Relaxed crystal structures

ThSi2 (I41/amd), relaxed in r2SCAN+rVV10:
{"group": "I4_1/amd", "origin": 2, "cell": {"a": 4.121, "c": 14.391}, "sites": [["Th", "4a", 0, 0.75, 0.125], ["Si", "8e", 0, 0.25, 0.2917]]}

CaThN2 (I41/amd), relaxed in r2SCAN+rVV10:
{"group": "I4_1/amd", "origin": 2, "cell": {"a": 5.013, "c": 10.566}, "sites": [["Th", "4a", 0, 0.75, 0.125], ["Ca", "4b", 0, 0.25, 0.375], ["N", "8e", 0, 0.25, 0.1065]]}
